Relaxed structures from a DFT study of interstitial Ni at the Si core of the basal 30° Shockley partial in SiC (P63mc)

They can include metastable forms and reference structures, such as a clean host or a free molecule. Learned potentials proposed many of the starting structures, and made any amorphous part.

The defect in the dipole's cell (C448NiSi448), relaxed in r2SCAN:
897
Lattice="19.1785 -20.1684 -0.681 18.2296 20.1684 0.7312 0 0 12.3107" pbc="T T T"
C 20.708 -0.311 0.019
Si 11.867 0.265 0.048
Si 17.142 0.311 0.036
Si 20.815 -2.199 0.139
C 15.393 -0.33 0.09
C 17.272 -17.957 0.186
Si 20.835 -17.333 0.192
C 20.887 -15.442 0.247
C 20.896 -5.354 0.245
Si 19.104 -4.729 0.232
C 19.05 -2.833 0.162
C 24.431 -2.8 0.191
Si 15.489 -2.219 0.196
Si 26.209 -2.14 0.2
C 15.553 -15.433 0.281
Si 19.114 -14.809 0.257
C 19.141 -12.913 0.289
C 24.501 -12.928 0.313
Si 15.585 -12.287 0.323
Si 20.925 -12.29 0.29
C 15.593 -10.403 0.324
C 20.932 -10.399 0.303
Si 17.369 -9.772 0.302
Si 22.714 -9.764 0.324
C 17.362 -7.879 0.285
C 22.705 -7.863 0.318
Si 15.582 -7.26 0.299
Si 20.918 -7.245 0.285
C 15.562 -5.375 0.273
Si 13.781 -4.755 0.313
Si 24.472 -4.698 0.281
C 13.741 -2.863 0.277
Si 10.249 -2.318 0.338
C 13.806 -12.901 0.362
C 10.257 -10.388 0.427
C 26.288 -10.405 0.384
Si 12.037 -9.773 0.375
C 12.033 -7.891 0.356
Si 10.253 -7.284 0.418
Si 26.284 -7.216 0.391
C 10.249 -5.413 0.422
C 26.279 -5.306 0.357
Si 28.071 -9.771 0.45
C 28.066 -7.86 0.476
Si 8.479 -4.784 0.496
Si 29.897 -4.703 0.539
C 8.486 -2.906 0.535
C 31.675 -5.354 0.594
C 29.943 -2.808 0.597
Si 4.998 -2.222 0.649
Si 8.666 0.248 0.592
C 3.22 -2.845 0.664
Si 31.757 -2.193 0.683
C 5.074 -0.327 0.748
C 31.897 -0.297 0.82
Si 3.325 0.312 0.775
Si 35.426 0.321 0.83
Si 30.165 0.346 0.88
C 3.425 2.202 0.871
Si 7.05 2.787 0.937
C 8.847 2.114 0.989
C 30.206 2.247 1.013
Si 33.742 2.846 0.954
C 7.09 4.684 0.995
Si 5.303 5.337 0.963
Si 7.112 7.859 1.04
Si 28.487 2.994 1.123
Si 10.698 5.296 1.122
Si 32.019 5.377 1.065
C 10.69 7.21 1.124
C 28.495 4.843 1.154
Si 26.71 5.426 1.241
C 26.709 7.302 1.232
Si 12.473 7.851 1.206
Si 28.489 7.907 1.171
C 12.465 9.751 1.215
Si 24.926 10.401 1.228
C 24.929 12.282 1.223
Si 12.474 12.92 1.247
C 24.998 2.258 1.316
C 12.497 4.683 1.259
C 23.182 4.755 1.325
Si 16.077 5.349 1.329
Si 21.404 5.374 1.345
C 16.053 7.245 1.284
C 21.384 7.266 1.311
Si 17.828 7.876 1.305
Si 23.153 7.899 1.286
C 17.818 9.765 1.293
C 23.149 9.778 1.266
Si 14.249 10.388 1.261
Si 19.597 10.399 1.293
C 14.254 12.289 1.281
C 19.604 12.292 1.299
Si 17.829 12.914 1.307
Si 23.159 12.909 1.27
C 17.854 14.804 1.338
C 23.174 14.792 1.3
Si 16.083 15.437 1.336
Si 21.41 15.431 1.336
Si 25.086 0.362 1.45
C 14.339 2.189 1.425
C 19.704 2.216 1.433
Si 12.524 2.785 1.355
Si 17.917 2.837 1.431
Si 23.222 2.867 1.376
C 17.865 4.726 1.361
C 16.135 17.333 1.395
Si 17.925 17.963 1.414
C 23.351 -0.294 1.54
Si 19.804 0.321 1.541
C 18.007 19.859 1.491
C 18.057 -0.322 1.579
Si 14.45 0.298 1.603
C 19.932 -17.959 1.717
Si 18.168 -17.329 1.735
C 16.392 -2.846 1.734
C 21.728 -2.822 1.7
Si 18.148 -2.21 1.689
Si 23.499 -2.18 1.695
C 12.662 -0.352 1.696
C 18.216 -15.439 1.79
Si 16.447 -14.805 1.82
Si 21.793 -14.816 1.795
C 21.819 -12.917 1.827
Si 18.252 -12.29 1.833
Si 23.606 -12.295 1.85
C 18.26 -10.402 1.839
Si 20.039 -9.768 1.838
C 14.695 -7.88 1.847
C 20.03 -7.872 1.826
Si 18.247 -7.253 1.817
C 18.224 -5.365 1.782
C 23.58 -5.337 1.822
Si 16.44 -4.739 1.794
Si 21.781 -4.718 1.778
C 27.205 -2.736 1.806
Si 12.827 -2.234 1.809
C 16.471 -12.912 1.852
Si 12.925 -12.273 1.912
C 12.928 -10.396 1.906
C 23.61 -10.398 1.869
Si 14.703 -9.77 1.866
Si 25.393 -9.762 1.914
C 25.387 -7.851 1.92
Si 12.913 -7.265 1.884
Si 23.597 -7.233 1.862
C 12.894 -5.379 1.868
Si 11.113 -4.758 1.944
Si 27.191 -4.663 1.9
Si 9.364 -9.773 1.975
C 9.362 -7.897 1.962
Si 7.589 -7.275 2.022
Si 28.966 -7.229 2.032
C 7.598 -5.4 2.045
C 28.977 -5.325 2.047
C 11.066 -2.832 1.951
Si 5.838 -4.75 2.105
Si 7.665 -2.259 2.117
Si 29.059 -2.164 2.14
Si 32.585 -4.726 2.156
C 5.876 -2.856 2.163
C 32.639 -2.828 2.22
Si 2.349 -2.209 2.214
C 7.826 -0.367 2.195
Si 34.437 -2.202 2.261
C 2.421 -0.314 2.292
Si 0.669 0.318 2.313
Si 6.025 0.287 2.276
Si 27.676 0.615 2.322
C 29.327 -0.301 2.413
C 34.53 -0.307 2.358
Si 32.774 0.329 2.389
C 6.125 2.174 2.444
Si 4.344 2.819 2.428
C 32.848 2.22 2.488
C 4.394 4.713 2.486
Si 9.78 2.726 2.62
Si 31.095 2.864 2.557
C 9.791 4.645 2.625
C 31.126 4.752 2.61
Si 8.001 5.308 2.559
C 8.008 7.22 2.584
C 27.624 2.417 2.681
Si 29.371 5.423 2.692
C 29.378 7.299 2.703
Si 9.793 7.848 2.652
C 9.787 9.753 2.679
Si 11.57 10.389 2.745
Si 25.85 2.926 2.824
C 25.825 4.798 2.8
Si 13.395 5.328 2.8
Si 24.052 5.401 2.848
C 13.376 7.229 2.76
C 24.042 7.285 2.823
Si 15.155 7.864 2.811
Si 20.493 7.885 2.847
Si 25.817 7.906 2.778
C 15.145 9.757 2.806
C 20.486 9.771 2.83
C 25.815 9.779 2.759
Si 16.926 10.393 2.829
Si 22.262 10.403 2.81
C 11.571 12.296 2.771
C 16.933 12.29 2.842
C 22.268 12.291 2.811
Si 15.154 12.913 2.829
Si 20.496 12.915 2.839
C 11.606 2.135 2.897
C 22.355 2.231 2.936
C 15.191 4.713 2.869
C 20.526 4.737 2.897
Si 18.745 5.361 2.892
C 18.721 7.255 2.851
C 15.181 14.806 2.86
C 20.517 14.801 2.869
Si 18.75 15.435 2.886
C 18.796 17.329 2.943
C 26.02 -0.253 3.008
C 17.037 2.206 2.979
Si 15.238 2.823 2.953
Si 20.575 2.848 2.957
C 15.402 -0.334 3.134
C 20.695 -0.311 3.098
Si 17.148 0.31 3.092
Si 22.441 0.336 3.055
C 19.048 -2.834 3.242
Si 20.812 -2.199 3.218
C 17.271 -17.957 3.264
Si 20.837 -17.333 3.268
C 20.888 -15.443 3.324
Si 19.114 -14.809 3.334
C 15.562 -5.376 3.347
C 20.895 -5.354 3.324
Si 19.103 -4.729 3.31
C 13.742 -2.867 3.334
C 24.434 -2.798 3.271
Si 15.49 -2.222 3.26
Si 26.215 -2.144 3.26
Si 11.791 0.254 3.297
C 15.554 -15.434 3.358
C 13.807 -12.902 3.439
C 19.141 -12.914 3.366
C 24.499 -12.924 3.391
Si 15.586 -12.287 3.399
Si 20.926 -12.29 3.368
C 15.593 -10.403 3.399
C 20.932 -10.399 3.38
Si 17.369 -9.772 3.379
Si 22.713 -9.765 3.401
C 12.033 -7.891 3.434
C 17.362 -7.879 3.361
C 22.705 -7.864 3.396
Si 15.583 -7.261 3.377
Si 20.917 -7.245 3.363
C 26.283 -5.302 3.435
Si 13.782 -4.758 3.385
Si 24.475 -4.698 3.36
C 10.257 -10.387 3.505
C 26.288 -10.405 3.462
Si 12.037 -9.773 3.451
Si 28.071 -9.771 3.528
Si 10.253 -7.286 3.486
Si 26.285 -7.215 3.469
C 10.248 -5.415 3.492
C 28.067 -7.859 3.553
Si 8.476 -4.79 3.585
Si 29.902 -4.715 3.62
C 8.474 -2.917 3.646
Si 10.228 -2.316 3.598
C 31.679 -5.36 3.672
C 3.221 -2.844 3.736
C 29.956 -2.827 3.685
Si 5 -2.221 3.719
Si 31.76 -2.193 3.767
C 5.083 -0.327 3.791
Si 3.329 0.312 3.832
Si 8.593 0.262 3.841
C 31.884 -0.297 3.921
Si 35.426 0.32 3.911
C 3.428 2.202 3.946
Si 30.137 0.355 3.983
Si 7.036 2.802 4.022
Si 33.741 2.846 4.033
Si 5.3 5.342 4.042
C 8.812 2.138 4.085
C 30.206 2.24 4.101
C 7.082 4.694 4.074
Si 32.019 5.376 4.143
Si 7.111 7.859 4.118
Ni 27.713 -0.553 4.162
C 10.218 -0.507 4.161
Si 28.473 2.929 4.225
C 28.488 4.807 4.244
Si 10.7 5.296 4.197
C 10.691 7.21 4.2
C 12.503 4.687 4.33
Si 26.712 5.418 4.321
C 26.71 7.297 4.311
Si 12.473 7.85 4.283
Si 28.487 7.909 4.25
C 12.466 9.751 4.293
C 23.149 9.778 4.344
Si 14.25 10.387 4.339
Si 24.926 10.402 4.305
C 24.929 12.283 4.3
Si 12.476 12.916 4.325
Si 23.159 12.91 4.345
C 24.997 2.263 4.395
Si 12.537 2.795 4.427
C 17.863 4.725 4.439
C 23.18 4.756 4.403
Si 16.075 5.347 4.407
Si 21.403 5.374 4.423
C 16.052 7.244 4.362
C 21.383 7.266 4.389
Si 17.828 7.875 4.383
Si 23.153 7.899 4.363
C 17.818 9.764 4.37
Si 19.597 10.399 4.371
C 14.256 12.287 4.359
C 19.604 12.292 4.377
Si 17.829 12.914 4.386
C 17.854 14.804 4.416
C 23.174 14.793 4.373
Si 16.083 15.437 4.414
Si 21.41 15.431 4.411
Si 25.083 0.37 4.526
C 14.357 2.191 4.497
C 19.702 2.215 4.512
Si 17.914 2.835 4.509
Si 23.222 2.867 4.452
C 16.135 17.332 4.474
Si 17.924 17.963 4.492
C 23.339 -0.29 4.601
Si 19.793 0.319 4.62
C 18.006 19.858 4.571
C 18.038 -0.32 4.659
Si 14.536 0.297 4.665
C 19.934 -17.96 4.794
Si 18.168 -17.33 4.812
C 16.381 -2.843 4.813
C 21.728 -2.822 4.776
Si 18.141 -2.209 4.768
Si 23.497 -2.175 4.772
C 12.847 -0.367 4.752
C 18.216 -15.44 4.868
Si 16.447 -14.805 4.898
Si 21.79 -14.812 4.874
C 16.471 -12.912 4.93
C 21.817 -12.914 4.905
Si 18.252 -12.29 4.91
Si 23.606 -12.295 4.928
C 18.259 -10.402 4.917
C 23.61 -10.397 4.947
Si 14.708 -9.776 4.944
Si 20.038 -9.769 4.916
C 14.706 -7.893 4.925
C 20.029 -7.872 4.903
Si 18.245 -7.253 4.895
Si 23.597 -7.234 4.939
C 12.928 -5.418 4.945
C 18.221 -5.364 4.86
C 23.58 -5.34 4.898
Si 16.435 -4.738 4.873
Si 21.781 -4.718 4.855
C 27.197 -2.738 4.924
Si 12.873 -2.261 4.883
Si 12.925 -12.272 4.989
C 12.929 -10.395 4.983
Si 25.394 -9.762 4.991
C 9.365 -7.889 5.04
C 25.388 -7.85 4.998
Si 12.93 -7.285 4.961
Si 11.154 -4.837 5.018
Si 27.192 -4.667 4.984
C 11.167 -3.008 5.021
Si 9.366 -9.769 5.053
Si 7.588 -7.277 5.101
Si 28.967 -7.231 5.111
C 7.59 -5.404 5.125
C 28.977 -5.328 5.128
Si 5.829 -4.756 5.183
Si 32.585 -4.728 5.235
C 5.843 -2.869 5.242
Si 7.602 -2.251 5.199
Si 29.071 -2.193 5.228
C 32.641 -2.831 5.301
Si 2.356 -2.209 5.292
Si 34.437 -2.202 5.34
C 7.615 -0.358 5.295
C 2.439 -0.314 5.368
C 34.532 -0.307 5.438
Si 0.677 0.317 5.391
Si 5.929 0.303 5.367
C 29.212 -0.288 5.51
Si 32.779 0.33 5.466
C 6.101 2.188 5.524
Si 4.333 2.831 5.508
C 32.849 2.22 5.567
Si 31.097 2.865 5.634
C 4.388 4.72 5.564
Si 8.002 5.309 5.636
Si 9.799 2.74 5.687
C 9.797 4.652 5.702
C 31.128 4.753 5.687
C 8.008 7.221 5.662
Si 9.793 7.847 5.73
C 27.587 2.391 5.785
Si 29.373 5.424 5.762
C 13.374 7.227 5.839
C 29.378 7.3 5.777
C 9.788 9.753 5.757
C 25.816 9.781 5.836
Si 11.57 10.389 5.823
C 11.571 12.295 5.849
C 10.244 -0.515 5.9
Si 25.831 2.934 5.907
C 15.189 4.712 5.95
C 25.818 4.803 5.881
Si 13.393 5.324 5.881
Si 24.049 5.404 5.926
C 18.721 7.255 5.929
C 24.041 7.287 5.9
Si 15.154 7.863 5.889
Si 20.493 7.885 5.925
Si 25.817 7.906 5.855
C 15.144 9.756 5.884
C 20.486 9.771 5.908
Si 16.926 10.393 5.907
Si 22.262 10.404 5.888
C 16.933 12.289 5.919
C 22.269 12.293 5.889
Si 15.155 12.912 5.907
Si 20.496 12.915 5.916
C 15.181 14.804 5.938
C 20.519 14.802 5.947
C 11.637 2.154 5.957
C 22.356 2.231 6.014
Si 15.235 2.822 6.033
Si 20.576 2.848 6.035
C 20.527 4.736 5.974
Si 18.745 5.361 5.97
Si 18.751 15.436 5.964
C 18.799 17.331 6.021
C 25.884 -0.287 6.1
Si 22.444 0.335 6.129
Si 27.544 0.573 6.136
C 17.034 2.206 6.061
C 15.393 -0.33 6.245
C 20.697 -0.312 6.175
Si 11.868 0.265 6.203
Si 17.143 0.311 6.191
C 17.271 -17.957 6.342
Si 20.836 -17.332 6.348
C 19.047 -2.835 6.318
Si 20.812 -2.2 6.295
C 15.553 -15.434 6.437
C 20.888 -15.442 6.402
Si 19.114 -14.809 6.412
C 19.141 -12.913 6.444
Si 20.925 -12.29 6.446
C 17.362 -7.879 6.441
Si 20.917 -7.245 6.441
C 15.562 -5.375 6.428
C 20.895 -5.355 6.401
Si 19.103 -4.729 6.387
Si 24.468 -4.7 6.438
C 13.741 -2.863 6.433
C 24.419 -2.806 6.351
Si 15.49 -2.219 6.351
Si 26.191 -2.139 6.376
C 13.807 -12.902 6.517
C 24.501 -12.928 6.469
Si 15.586 -12.287 6.478
C 15.593 -10.403 6.48
C 20.932 -10.399 6.458
C 26.288 -10.405 6.54
Si 12.037 -9.773 6.53
Si 17.369 -9.772 6.457
Si 22.714 -9.764 6.479
C 12.033 -7.891 6.512
C 22.705 -7.863 6.475
Si 15.582 -7.26 6.455
Si 26.284 -7.214 6.548
C 26.279 -5.301 6.516
Si 13.781 -4.755 6.468
Si 10.249 -2.318 6.493
C 10.257 -10.388 6.582
Si 28.071 -9.771 6.606
C 28.067 -7.859 6.632
Si 10.253 -7.284 6.573
C 10.249 -5.413 6.577
Si 8.479 -4.784 6.651
Si 29.9 -4.713 6.703
C 8.486 -2.906 6.691
Si 8.667 0.248 6.747
C 31.677 -5.357 6.751
C 3.22 -2.845 6.82
C 29.953 -2.822 6.774
Si 4.998 -2.222 6.805
Si 31.759 -2.194 6.845
C 5.074 -0.327 6.903
Si 3.326 0.312 6.931
C 31.873 -0.296 6.983
Si 35.424 0.321 6.989
C 3.425 2.202 7.027
Si 30.133 0.354 7.057
C 8.847 2.114 7.144
Si 7.05 2.787 7.093
Si 33.741 2.846 7.111
Si 5.303 5.337 7.119
C 30.201 2.248 7.176
C 7.09 4.684 7.151
Si 32.019 5.376 7.221
Si 7.112 7.859 7.195
Si 28.479 2.98 7.298
C 28.491 4.835 7.319
Si 10.698 5.295 7.278
C 10.69 7.21 7.279
Si 28.488 7.907 7.327
C 12.497 4.683 7.415
Si 26.709 5.424 7.397
C 16.052 7.245 7.44
C 26.708 7.301 7.388
Si 12.473 7.851 7.362
Si 23.153 7.898 7.441
C 12.465 9.751 7.371
C 17.818 9.765 7.448
C 23.149 9.778 7.422
Si 14.25 10.387 7.417
Si 19.597 10.399 7.448
Si 24.926 10.401 7.383
C 14.255 12.287 7.437
C 24.929 12.282 7.379
Si 12.475 12.917 7.403
Si 23.159 12.909 7.425
C 24.989 2.256 7.482
Si 12.524 2.785 7.511
Si 23.217 2.868 7.535
C 17.865 4.726 7.516
C 23.179 4.756 7.481
Si 16.077 5.349 7.485
Si 21.402 5.374 7.501
C 21.383 7.266 7.467
Si 17.828 7.876 7.461
C 19.604 12.292 7.455
Si 17.828 12.914 7.463
C 17.854 14.804 7.493
C 23.174 14.792 7.456
Si 16.083 15.437 7.492
Si 21.41 15.431 7.491
Si 25.04 0.357 7.631
C 14.34 2.189 7.58
C 19.704 2.216 7.589
Si 17.916 2.837 7.586
C 16.135 17.332 7.553
Si 17.924 17.963 7.57
C 18.005 19.859 7.648
C 18.054 -0.322 7.736
C 23.317 -0.299 7.704
Si 19.8 0.321 7.699
Si 18.147 -2.21 7.845
Si 14.451 0.298 7.758
C 19.932 -17.959 7.872
Si 18.168 -17.328 7.89
C 18.216 -15.439 7.945
C 18.224 -5.365 7.938
Si 16.44 -4.739 7.95
Si 21.779 -4.719 7.934
C 16.391 -2.846 7.89
C 21.722 -2.825 7.857
Si 23.491 -2.183 7.855
C 12.662 -0.352 7.851
Si 16.448 -14.804 7.975
Si 21.793 -14.815 7.951
C 16.472 -12.912 8.007
C 21.819 -12.916 7.982
Si 18.252 -12.29 7.988
Si 23.606 -12.295 8.005
C 18.26 -10.401 7.995
C 23.61 -10.398 8.024
Si 14.703 -9.77 8.021
Si 20.039 -9.768 7.994
C 14.695 -7.88 8.003
C 20.03 -7.872 7.981
Si 12.913 -7.265 8.039
Si 18.247 -7.253 7.973
Si 23.596 -7.232 8.018
C 12.894 -5.379 8.023
C 23.579 -5.337 7.979
C 27.203 -2.722 7.981
Si 12.827 -2.234 7.964
Si 12.925 -12.272 8.067
C 12.928 -10.395 8.061
Si 9.364 -9.772 8.13
Si 25.393 -9.762 8.069
C 9.362 -7.897 8.117
C 25.387 -7.85 8.076
Si 11.113 -4.758 8.099
Si 27.19 -4.657 8.062
C 11.066 -2.832 8.107
Si 7.589 -7.275 8.177
Si 28.965 -7.229 8.19
C 7.598 -5.4 8.2
C 28.974 -5.324 8.208
Si 5.838 -4.75 8.26
Si 32.584 -4.725 8.313
C 5.876 -2.856 8.318
Si 7.665 -2.259 8.272
Si 29.05 -2.161 8.299
C 32.637 -2.826 8.381
Si 2.349 -2.209 8.369
Si 34.435 -2.202 8.419
C 7.826 -0.367 8.35
C 2.421 -0.314 8.447
Si 6.026 0.287 8.432
C 34.521 -0.306 8.515
Si 0.669 0.319 8.468
Si 32.761 0.33 8.548
Si 27.629 0.549 8.5
C 29.27 -0.292 8.599
C 6.125 2.174 8.599
C 32.846 2.22 8.644
Si 4.344 2.82 8.583
C 4.394 4.713 8.641
Si 31.094 2.865 8.715
Si 8.001 5.308 8.714
C 8.008 7.22 8.74
Si 9.78 2.727 8.775
C 9.791 4.645 8.781
C 31.127 4.754 8.766
Si 29.372 5.424 8.847
Si 9.793 7.848 8.808
C 9.787 9.753 8.835
C 27.618 2.37 8.857
C 13.375 7.229 8.916
C 29.378 7.3 8.858
Si 25.818 7.906 8.933
C 25.815 9.779 8.914
Si 11.57 10.39 8.901
C 11.57 12.297 8.927
Si 25.849 2.921 8.985
C 15.191 4.713 9.025
C 25.827 4.795 8.956
Si 13.395 5.328 8.956
Si 18.744 5.361 9.048
Si 24.054 5.399 9.003
C 18.721 7.255 9.007
C 24.043 7.284 8.978
Si 15.154 7.865 8.967
Si 20.493 7.885 9.003
C 15.145 9.757 8.962
C 20.486 9.771 8.986
Si 16.926 10.393 8.985
Si 22.262 10.403 8.965
C 16.933 12.29 8.997
C 22.268 12.291 8.967
Si 15.154 12.913 8.985
Si 20.496 12.915 8.994
C 15.18 14.806 9.016
C 20.517 14.801 9.025
Si 18.75 15.435 9.042
C 11.606 2.135 9.053
C 17.036 2.206 9.135
C 22.351 2.231 9.094
Si 15.238 2.823 9.108
Si 20.573 2.849 9.114
C 20.526 4.737 9.052
C 18.797 17.329 9.099
C 26.052 -0.244 9.163
Si 17.147 0.31 9.249
Si 22.433 0.336 9.218
C 15.402 -0.334 9.29
C 20.689 -0.312 9.26
C 17.272 -17.956 9.419
Si 20.837 -17.333 9.423
C 19.046 -2.835 9.399
C 24.445 -2.788 9.424
Si 15.49 -2.223 9.416
Si 20.809 -2.199 9.375
Si 26.234 -2.117 9.445
C 15.555 -15.432 9.513
C 20.888 -15.442 9.479
Si 19.114 -14.809 9.489
C 19.141 -12.913 9.522
C 24.499 -12.925 9.546
Si 20.926 -12.29 9.523
C 20.932 -10.399 9.535
Si 17.37 -9.772 9.534
C 17.362 -7.879 9.517
Si 15.583 -7.26 9.532
Si 20.917 -7.245 9.519
C 15.562 -5.376 9.503
C 20.894 -5.355 9.48
Si 13.782 -4.758 9.54
Si 19.102 -4.729 9.466
Si 24.477 -4.691 9.514
C 13.741 -2.867 9.49
Si 11.791 0.255 9.452
C 13.808 -12.901 9.594
Si 15.586 -12.287 9.554
C 15.593 -10.402 9.554
C 26.288 -10.406 9.617
Si 12.037 -9.772 9.606
Si 22.713 -9.765 9.557
C 12.033 -7.891 9.589
C 22.704 -7.864 9.552
Si 10.253 -7.286 9.641
Si 26.284 -7.214 9.625
C 10.248 -5.415 9.648
C 26.281 -5.302 9.591
C 10.257 -10.386 9.66
Si 28.07 -9.771 9.684
C 28.066 -7.859 9.709
Si 8.476 -4.79 9.74
C 31.673 -5.352 9.828
Si 29.893 -4.702 9.78
C 8.474 -2.917 9.801
C 29.936 -2.804 9.846
Si 10.228 -2.316 9.754
C 3.221 -2.844 9.891
Si 5 -2.221 9.874
Si 31.75 -2.188 9.925
C 5.083 -0.327 9.946
Si 3.33 0.312 9.987
Si 8.593 0.262 9.996
C 31.862 -0.293 10.079
Si 35.427 0.322 10.064
Si 30.103 0.354 10.147
C 3.428 2.202 10.101
C 8.812 2.138 10.241
Si 7.036 2.802 10.178
Si 33.742 2.848 10.187
C 7.082 4.694 10.23
Si 5.3 5.342 10.197
C 10.218 -0.507 10.316
C 30.206 2.243 10.256
Si 32.021 5.378 10.297
Si 7.111 7.859 10.273
Si 28.476 2.932 10.377
C 28.488 4.807 10.397
Si 10.7 5.296 10.352
C 10.691 7.21 10.355
Si 12.473 7.851 10.439
Si 28.488 7.912 10.404
C 12.465 9.751 10.449
C 12.503 4.687 10.486
Si 26.713 5.419 10.475
C 16.052 7.244 10.518
C 21.384 7.266 10.544
C 26.71 7.298 10.465
Si 17.828 7.875 10.539
Si 23.154 7.898 10.518
C 17.818 9.765 10.526
C 23.15 9.778 10.499
Si 14.249 10.388 10.495
Si 19.597 10.399 10.526
Si 24.926 10.402 10.46
C 14.254 12.289 10.514
C 19.604 12.292 10.533
C 24.929 12.283 10.455
Si 12.472 12.921 10.48
Si 17.828 12.914 10.541
Si 23.159 12.91 10.501
C 23.175 14.793 10.528
C 24.996 2.264 10.55
Si 12.537 2.795 10.582
Si 23.222 2.868 10.608
C 17.863 4.725 10.595
C 23.181 4.756 10.558
Si 16.075 5.348 10.563
Si 21.404 5.374 10.578
C 17.854 14.804 10.571
Si 16.083 15.437 10.57
Si 21.411 15.431 10.567
C 16.136 17.332 10.629
Si 17.925 17.963 10.647
Si 25.112 0.372 10.668
C 14.356 2.191 10.652
C 19.701 2.216 10.668
Si 17.913 2.835 10.665
C 18.006 19.859 10.725
C 18.037 -0.32 10.817
C 23.361 -0.288 10.754
Si 14.535 0.297 10.821
Si 19.792 0.32 10.779
C 19.935 -17.96 10.949
C 21.731 -2.82 10.93
Si 18.14 -2.209 10.924
Si 23.503 -2.174 10.924
C 12.846 -0.367 10.908
Si 18.169 -17.329 10.967
C 18.217 -15.439 11.023
Si 21.789 -14.812 11.029
C 18.221 -5.364 11.016
Si 16.435 -4.737 11.028
Si 21.783 -4.717 11.01
C 16.381 -2.843 10.969
Si 12.873 -2.261 11.038
Si 16.448 -14.804 11.053
C 16.471 -12.911 11.085
C 21.817 -12.914 11.061
Si 12.926 -12.27 11.144
Si 18.252 -12.289 11.066
Si 23.606 -12.295 11.084
C 12.93 -10.393 11.138
C 18.259 -10.401 11.072
C 23.609 -10.398 11.103
Si 14.708 -9.775 11.099
Si 20.038 -9.768 11.072
Si 25.393 -9.762 11.146
C 14.706 -7.892 11.08
C 20.029 -7.872 11.059
Si 12.93 -7.285 11.116
Si 18.245 -7.253 11.051
Si 23.597 -7.232 11.094
C 12.927 -5.418 11.101
C 23.581 -5.336 11.052
Si 27.188 -4.66 11.138
C 27.197 -2.732 11.055
Si 9.366 -9.768 11.208
C 9.365 -7.889 11.196
C 25.387 -7.851 11.153
Si 11.154 -4.837 11.174
C 11.167 -3.008 11.176
Si 7.588 -7.277 11.257
Si 28.965 -7.229 11.266
C 7.59 -5.404 11.281
C 28.973 -5.325 11.283
Si 5.829 -4.756 11.338
Si 32.585 -4.725 11.389
C 5.843 -2.869 11.398
Si 7.602 -2.251 11.354
Si 2.356 -2.209 11.447
Si 29.024 -2.15 11.376
C 32.64 -2.83 11.453
Si 34.437 -2.202 11.493
C 7.615 -0.358 11.451
C 2.44 -0.313 11.523
Si 0.677 0.317 11.545
Si 5.929 0.303 11.523
C 34.535 -0.307 11.587
Si 32.784 0.332 11.613
C 29.164 -0.261 11.657
C 6.101 2.188 11.679
C 32.852 2.222 11.72
Si 4.333 2.831 11.663
C 4.388 4.72 11.719
Si 9.799 2.74 11.843
Si 31.101 2.868 11.785
C 31.13 4.756 11.84
Si 8.002 5.309 11.791
C 8.008 7.221 11.817
C 27.592 2.379 11.925
C 9.797 4.652 11.858
Si 29.376 5.43 11.912
C 29.38 7.304 11.93
Si 9.793 7.847 11.886
C 9.787 9.753 11.912
C 25.823 4.802 12.034
Si 13.393 5.325 12.037
C 13.374 7.227 11.995
Si 15.154 7.864 12.045
Si 25.818 7.907 12.01
C 15.144 9.757 12.04
C 25.816 9.782 11.991
Si 11.57 10.39 11.978
Si 22.263 10.404 12.043
C 11.57 12.298 12.004
C 22.269 12.293 12.044
C 10.243 -0.515 12.056
C 11.637 2.154 12.112
Si 25.837 2.934 12.056
C 15.189 4.712 12.105
C 20.528 4.736 12.129
Si 18.746 5.361 12.125
Si 24.051 5.403 12.081
C 18.721 7.255 12.084
C 24.042 7.287 12.055
Si 20.494 7.885 12.08
C 20.486 9.771 12.063
Si 16.926 10.393 12.062
C 16.933 12.29 12.075
Si 15.154 12.913 12.063
Si 20.496 12.915 12.072
C 15.181 14.805 12.093
C 20.519 14.802 12.102
Si 18.752 15.436 12.119
C 25.953 -0.283 12.216
C 17.033 2.206 12.217
C 22.358 2.231 12.169
Si 15.234 2.822 12.189
Si 20.577 2.847 12.19
C 18.8 17.331 12.176
Si 22.459 0.337 12.281
Si 27.596 0.559 12.285
